Relaxed surfaces of Cu2O4FN (Fdd2)

Miller indices refer to the conventional cell with roughly a = 7.6 Å, b = 9.4 Å, c = 9.6 Å. A slab's termination, or an adsorbate's site, needn't be the most stable one. Unless it was free, the lattice is the bulk crystal's, which may come from another functional.

A (110) slab (16 Cu, 8 F, 8 N and 32 O atoms), relaxed in r2SCAN+rVV10 with the first 26 atoms held:
64
Lattice="6.1105 0 0 0 9.6802 0 0 0 25.6932" pbc="T T F"
Cu 5.939 1.319 11.207
O 4.482 0.045 11.374
O 1.427 2.465 11.374
F 4.482 2.588 11.374
F 1.427 5.008 11.374
O 4.482 5.105 11.374
N 4.482 6.307 11.374
O 1.427 7.525 11.374
N 1.427 8.727 11.374
Cu 3.026 1.319 11.542
O 5.144 6.977 12.241
O 2.086 9.397 12.243
Cu 0.878 3.739 12.734
Cu 4.218 8.58 12.96
O 6.062 2.137 13.452
O 3.009 4.557 13.45
Cu 2.07 6.159 14.152
F 3.668 0.168 14.319
O 0.613 0.265 14.319
N 0.613 1.467 14.319
O 3.668 2.685 14.319
N 3.668 3.887 14.319
O 0.613 4.885 14.319
O 3.668 7.305 14.319
F 0.613 7.428 14.319
Cu 5.267 6.159 14.486
O 4.671 4.883 7.238
O 1.565 2.228 7.324
O 5.092 2.801 7.678
N 5.222 3.96 7.931
F 2.024 7.453 8.031
O 2.21 0.288 8.093
N 2.14 1.569 8.147
Cu 0.661 8.765 8.09
Cu 3.905 6.152 8.53
O 5.506 7.315 8.546
F 5.36 0.246 8.562
Cu 0.853 6.012 8.691
O 2.43 5.047 8.796
O 5.93 4.345 8.963
O 2.761 2.089 9.147
Cu 4.742 8.6 9.812
Cu 2.045 3.725 10.035
O 3.817 6.991 10.491
O 0.804 9.409 10.487
O 1.278 2.151 15.202
O 4.291 4.569 15.206
Cu 3.05 8.565 15.658
Cu 0.353 3.76 15.882
O 2.335 6.928 16.546
O 5.275 9.185 16.73
O 2.665 0.206 16.897
Cu 4.241 1.172 17.002
O 5.699 2.474 17.147
F 5.846 5.085 17.132
Cu 1.189 1.311 17.163
N 2.955 6.408 17.546
Cu 4.433 3.924 17.604
O 2.886 5.128 17.6
F 3.071 2.612 17.661
N 5.984 8.8 17.761
O 0.003 7.64 18.013
O 3.53 7.067 18.369
O 0.423 0.042 18.456
